Relaxed surfaces of Na2ZnSe2 (Ibam)

Miller indices refer to the conventional cell with roughly a = 6.7 Å, b = 11.3 Å, c = 6.3 Å. A slab's termination, or an adsorbate's site, needn't be the most stable one. Unless it was free, the lattice is the bulk crystal's, which may come from another functional.

A (010) slab (12 Na, 12 Se and 6 Zn atoms), relaxed in r2SCAN:
30
Lattice="6.1072 0 0 0 6.5992 0 0 0 29.7854" pbc="T T F"
Na 3.054 1.069 7.525
Na 0 5.53 7.525
Se 0 1.883 7.658
Se 3.054 4.716 7.658
Zn 1.527 3.3 9.024
Zn 4.58 3.3 9.024
Se 3.054 1.892 10.387
Se 0 4.708 10.387
Na 0 1.068 10.655
Na 3.054 5.531 10.655
Na 3.054 2.243 13.269
Na 0 4.356 13.269
Se 0 1.416 13.549
Se 3.054 5.183 13.549
Zn 1.527 0 14.893
Zn 4.58 0 14.893
Se 3.054 1.416 16.237
Se 0 5.183 16.237
Na 0 2.243 16.516
Na 3.054 4.356 16.516
Na 3.054 1.068 19.13
Na 0 5.531 19.13
Se 0 1.892 19.398
Se 3.054 4.708 19.398
Zn 1.527 3.3 20.761
Zn 4.58 3.3 20.761
Se 3.054 1.883 22.127
Se 0 4.716 22.127
Na 0 1.069 22.26
Na 3.054 5.53 22.26

A (130) slab (16 Na, 16 Se and 8 Zn atoms), relaxed in r2SCAN:
40
Lattice="6.1072 0 0 3.0536 11.5001 0 0 0 29.9843" pbc="T T F"
Na 6.107 5.399 7.613
Se 3.054 5.44 8.154
Se 6.107 7.729 9.563
Na 3.054 8.379 9.736
Zn 4.572 5.801 10.085
Zn 7.642 5.801 10.085
Na 3.054 3.146 10.194
Se 6.107 3.896 10.305
Na 6.107 10.216 10.942
Se 3.054 10.836 11.379
Se 3.054 6.261 11.977
Na 6.107 6.813 12.604
Se 3.054 1.763 12.763
Na 6.107 2.643 12.907
Zn 4.552 11.392 13.282
Zn 7.662 11.392 13.282
Na 3.054 8.671 13.581
Se 6.107 9.518 13.8
Na 3.054 4.405 14.184
Se 6.107 4.932 14.828
Se 6.107 0.469 15.156
Na 3.054 0.996 15.8
Se 3.054 7.383 16.185
Na 6.107 8.23 16.403
Zn 1.498 5.509 16.702
Zn 4.609 5.509 16.702
Na 6.107 2.758 17.077
Se 3.054 3.639 17.221
Na 3.054 10.088 17.38
Se 6.107 10.64 18.007
Se 6.107 6.065 18.606
Na 3.054 6.686 19.043
Se 6.107 1.505 19.68
Na 3.054 2.256 19.79
Zn 4.589 11.101 19.899
Zn 7.626 11.101 19.899
Na 6.107 8.522 20.248
Se 3.054 9.172 20.422
Se 6.107 11.462 21.83
Na 6.107 0.002 22.371
